Relaxed structures: CsRb2Au3As2

One point defect at a time was put into CsRb2Au3As2: As vacancy; Cs-on-Rb antisite; Cs vacancy. The perfect cell has 32 atoms. Its lattice was held, and the atoms relaxed.

A neutral As vacancy in CsRb2Au3As2 (R-3m), 32-atom cell, spin-polarized, relaxed in r2SCAN:
{"group": "R3m", "cell": {"a": 12.871, "c": 20.818}, "sites": [["As", "3a", 0, 0, 0.7485], ["As", "9b", 0.0047, 0.5024, 0.251], ["As", "9b", 0.1667, 0.3334, 0.0755], ["Au", "9b", 0.0827, 0.1654, 0.6668], ["Au", "9b", 0.1406, 0.0703, 0.3469], ["Au", "18c", 0.083, 0.416, 0.6634], ["Cs", "3a", 0, 0, 0.5096], ["Cs", "9b", 0.0123, 0.5061, 0.4962], ["Rb", "3a", 0, 0, 0.0855], ["Rb", "3a", 0, 0, 0.9155], ["Rb", "9b", 0, 0.5, 0.0853], ["Rb", "9b", 0.0075, 0.5038, 0.9147]]}

A neutral As vacancy in CsRb2Au3As2 (R-3m), 32-atom cell, spin-polarized, relaxed in PBEsol:
{"group": "R3m", "cell": {"a": 12.582, "c": 20.779}, "sites": [["As", "3a", 0, 0, 0.7501], ["As", "9b", 0.002, 0.501, 0.7445], ["As", "9b", 0.0049, 0.5025, 0.249], ["Au", "9b", 0.0823, 0.1646, 0.6661], ["Au", "9b", 0.1432, 0.0716, 0.3463], ["Au", "18c", 0.0839, 0.4161, 0.6638], ["Cs", "3a", 0, 0, 0.5083], ["Cs", "9b", 0.0137, 0.5069, 0.4958], ["Rb", "3a", 0, 0, 0.0862], ["Rb", "3a", 0, 0, 0.9154], ["Rb", "9b", 0.0097, 0.5048, 0.9148], ["Rb", "9b", 0.167, 0.3339, 0.4188]]}

A neutral Cs-on-Rb antisite in CsRb2Au3As2 (R-3m), 32-atom cell, relaxed in r2SCAN:
{"group": "R3m", "cell": {"a": 12.871, "c": 20.818}, "sites": [["As", "3a", 0, 0, 0.2527], ["As", "3a", 0, 0, 0.7468], ["As", "9b", 0.1669, 0.3339, 0.5865], ["As", "9b", 0.1679, 0.3358, 0.0803], ["Au", "9b", 0.0835, 0.1671, 0.6668], ["Au", "9b", 0.1639, 0.0819, 0.3344], ["Au", "18c", 0.0014, 0.2527, 0.9994], ["Cs", "3a", 0, 0, 0.0857], ["Cs", "3a", 0, 0, 0.5006], ["Cs", "9b", 0.1668, 0.3335, 0.8332], ["Rb", "3a", 0, 0, 0.9134], ["Rb", "9b", 0.0003, 0.5001, 0.0857], ["Rb", "9b", 0.1668, 0.3335, 0.2479]]}

A neutral Cs-on-Rb antisite in CsRb2Au3As2 (R-3m), 32-atom cell, relaxed in PBEsol:
{"group": "R3m", "cell": {"a": 12.582, "c": 20.779}, "sites": [["As", "3a", 0, 0, 0.2509], ["As", "3a", 0, 0, 0.7487], ["As", "9b", 0.1669, 0.3337, 0.5847], ["As", "9b", 0.1677, 0.3354, 0.082], ["Au", "9b", 0.0835, 0.167, 0.6668], ["Au", "9b", 0.1638, 0.0819, 0.3345], ["Au", "18c", 0.0012, 0.2523, 0.9994], ["Cs", "3a", 0, 0, 0.0861], ["Cs", "3a", 0, 0, 0.5006], ["Cs", "9b", 0.1669, 0.3338, 0.8331], ["Rb", "3a", 0, 0, 0.9136], ["Rb", "9b", 0.0001, 0.5, 0.0859], ["Rb", "9b", 0.1667, 0.3334, 0.2476]]}

A neutral Cs vacancy in CsRb2Au3As2 (R-3m), 32-atom cell, relaxed in r2SCAN:
{"group": "R-3m", "cell": {"a": 12.871, "c": 20.818}, "sites": [["As", "6c", 0, 0, 0.249], ["As", "18h", 0.0011, 0.5005, 0.755], ["Au", "18g", 0, 0.2497, 0.5], ["Au", "18h", 0.085, 0.17, 0.1722], ["Cs", "9e", 0, 0.5, 0], ["Rb", "6c", 0, 0, 0.4151], ["Rb", "18h", 0.0247, 0.5123, 0.5883]]}

A neutral Cs vacancy in CsRb2Au3As2 (R-3m), 32-atom cell, relaxed in PBEsol:
{"group": "R-3m", "cell": {"a": 12.582, "c": 20.779}, "sites": [["As", "6c", 0, 0, 0.2513], ["As", "18h", 0.0017, 0.5009, 0.7533], ["Au", "18g", 0, 0.2488, 0.5], ["Au", "18h", 0.0845, 0.1691, 0.1718], ["Cs", "9e", 0, 0.5, 0], ["Rb", "6c", 0, 0, 0.4148], ["Rb", "18h", 0.023, 0.5115, 0.5886]]}
